Relaxed surfaces of Mo3Al2N6 (P63/mcm)

Miller indices refer to the conventional cell with roughly a = 4.9 Å, c = 10.1 Å. A slab's termination, or an adsorbate's site, needn't be the most stable one. Unless it was free, the lattice is the bulk crystal's, which may come from another functional.

A (0001) slab with Mo3N6 beyond the crystal's formula (10 Al, 18 Mo and 36 N atoms), relaxed in r2SCAN:
64
Lattice="4.93 0 0 0 8.539 0 0 0 29.7073" pbc="T T F"
Al 4.91 5.696 7.636
N 0.773 4.32 8.538
N 0.801 7.053 8.54
N 0.813 1.451 8.642
N 3.333 5.714 8.566
N 3.286 2.882 8.667
N 3.254 8.515 8.671
Mo 4.126 1.403 9.723
Mo 1.659 2.874 9.753
Mo 4.065 4.261 9.846
Mo 1.684 5.671 9.818
Mo 4.107 7.16 9.849
Mo 1.618 8.529 9.763
N 3.183 0.009 11.136
N 0.878 1.496 11.103
N 3.328 2.758 11.127
N 0.754 4.261 11.118
N 0.87 7.045 11.124
N 3.329 5.763 11.152
Al 2.468 1.422 12.307
Al 0.012 2.829 12.31
Al 0.009 5.687 12.324
Al 2.461 7.124 12.325
N 4.072 1.492 13.557
N 1.606 2.766 13.556
N 4.204 4.263 13.555
N 1.603 5.766 13.555
N 4.068 7.036 13.557
N 1.731 8.537 13.559
Mo 0.805 1.382 14.854
Mo 3.272 2.878 14.854
Mo 0.869 4.264 14.854
Mo 3.27 5.651 14.854
Mo 0.803 7.149 14.854
Mo 3.333 8.535 14.854
N 1.731 8.537 16.148
N 4.072 1.492 16.151
N 1.606 2.766 16.151
N 4.204 4.263 16.153
N 1.603 5.766 16.152
N 4.068 7.036 16.15
Al 2.468 1.422 17.401
Al 0.012 2.829 17.398
Al 0.009 5.687 17.384
Al 2.461 7.124 17.382
N 3.183 0.009 18.572
N 0.878 1.496 18.604
N 3.328 2.758 18.58
N 0.754 4.261 18.589
N 3.329 5.763 18.555
N 0.87 7.045 18.584
Mo 4.065 4.261 19.861
Mo 1.684 5.671 19.889
Mo 4.107 7.16 19.859
Mo 1.618 8.529 19.944
Mo 4.126 1.403 19.985
Mo 1.659 2.874 19.955
N 3.286 2.882 21.041
N 3.254 8.515 21.036
N 0.813 1.451 21.065
N 3.333 5.714 21.141
N 0.773 4.32 21.169
N 0.801 7.053 21.167
Al 4.91 5.696 22.071

A (0001) slab with Mo3N6 beyond the crystal's formula (4 Al, 9 Mo and 18 N atoms), relaxed in r2SCAN:
31
Lattice="4.93 0 0 -2.465 4.2695 0 0 0 27.2786" pbc="T T F"
N 1.675 0 7.453
N -0.838 1.451 7.453
N 1.627 2.819 7.453
Mo 3.318 0 8.549
Mo 0.806 1.396 8.549
Mo -1.659 2.873 8.549
N 1.738 0 9.912
N -0.869 1.505 9.912
N 1.596 2.765 9.912
Al 2.465 1.423 11.103
Al 0 2.846 11.103
N 3.201 0 12.343
N 0.864 1.497 12.343
N -1.601 2.773 12.343
Mo 1.6 0 13.639
Mo -0.8 1.386 13.639
Mo 1.665 2.883 13.639
N 3.201 0 14.936
N 0.864 1.497 14.936
N -1.601 2.773 14.936
Al 2.465 1.423 16.175
Al 0 2.846 16.175
N 1.738 0 17.367
N -0.869 1.505 17.367
N 1.596 2.765 17.367
Mo 3.318 0 18.73
Mo 0.806 1.396 18.73
Mo -1.659 2.873 18.73
N 1.675 0 19.826
N -0.838 1.451 19.826
N 1.627 2.819 19.826

A (0001) slab (6 Al, 9 Mo and 18 N atoms, net moment 0.2 μB), relaxed in r2SCAN:
33
Lattice="4.93 0 0 -2.465 4.2695 0 0 0 29.7073" pbc="T T F"
Al 2.465 1.423 7.618
N 3.253 0.034 8.543
N 0.868 1.435 8.543
N 3.274 2.8 8.543
Mo -0.787 1.405 9.808
Mo 1.642 2.886 9.808
Mo -0.855 4.248 9.808
N 3.2 0.004 11.125
N 0.868 1.496 11.125
N 3.327 2.769 11.125
Al 2.465 1.423 12.323
Al 0 2.846 12.327
N 1.732 0 13.552
N -0.866 1.5 13.552
N 1.599 2.769 13.552
Mo 3.328 0 14.854
Mo 0.801 1.387 14.854
Mo -1.664 2.882 14.854
N 1.732 0 16.155
N -0.866 1.5 16.155
N 1.599 2.769 16.155
Al 2.465 1.423 17.385
Al 0 2.846 17.38
N 3.2 0.004 18.583
N 0.868 1.496 18.583
N 3.327 2.769 18.583
Mo -0.787 1.405 19.899
Mo 1.642 2.886 19.899
Mo -0.855 4.248 19.899
N 3.253 0.034 21.164
N 0.868 1.435 21.164
N 3.274 2.8 21.164
Al 2.465 1.423 22.089

A (0001) slab with Mo6N10 beyond the crystal's formula (8 Al, 18 Mo and 34 N atoms), relaxed in r2SCAN:
60
Lattice="4.93 0 0 0 8.539 0 0 0 27.2786" pbc="T T F"
N 0.848 4.315 7.45
N 0.868 1.388 7.456
N 3.351 2.821 7.464
N 3.317 5.761 7.458
N 3.247 8.491 7.462
Mo 4.131 1.391 8.549
Mo 1.629 0.023 8.567
Mo 1.668 2.863 8.552
Mo 4.088 4.269 8.561
Mo 1.671 5.625 8.553
Mo 4.075 7.132 8.57
N 0.854 7.032 9.847
N 3.188 0 9.929
N 0.868 1.499 9.917
N 3.336 2.765 9.911
N 0.727 4.269 9.92
N 3.317 5.783 9.934
Al 2.46 1.43 11.112
Al 4.928 2.852 11.106
Al 4.925 5.707 11.094
Al 2.44 7.121 11.101
N 1.717 0.005 12.341
N 4.058 1.505 12.343
N 1.593 2.779 12.344
N 4.186 4.278 12.343
N 1.585 5.781 12.338
N 4.056 7.05 12.342
Mo 3.319 0.006 13.639
Mo 0.791 1.393 13.639
Mo 3.258 2.892 13.639
Mo 0.854 4.279 13.639
Mo 3.256 5.666 13.639
Mo 0.787 7.161 13.639
N 1.717 0.005 14.937
N 4.058 1.505 14.935
N 1.593 2.779 14.935
N 4.186 4.278 14.936
N 1.585 5.781 14.94
N 4.056 7.05 14.937
Al 2.46 1.43 16.167
Al 4.928 2.852 16.173
Al 4.925 5.707 16.185
Al 2.44 7.121 16.178
N 3.188 0 17.349
N 3.317 5.783 17.345
N 0.868 1.499 17.361
N 3.336 2.765 17.368
N 0.727 4.269 17.358
N 0.854 7.032 17.432
Mo 1.629 0.023 18.712
Mo 4.131 1.391 18.73
Mo 1.668 2.863 18.727
Mo 4.088 4.269 18.718
Mo 1.671 5.625 18.726
Mo 4.075 7.132 18.709
N 0.868 1.388 19.822
N 3.351 2.821 19.814
N 0.848 4.315 19.829
N 3.317 5.761 19.82
N 3.247 8.491 19.816
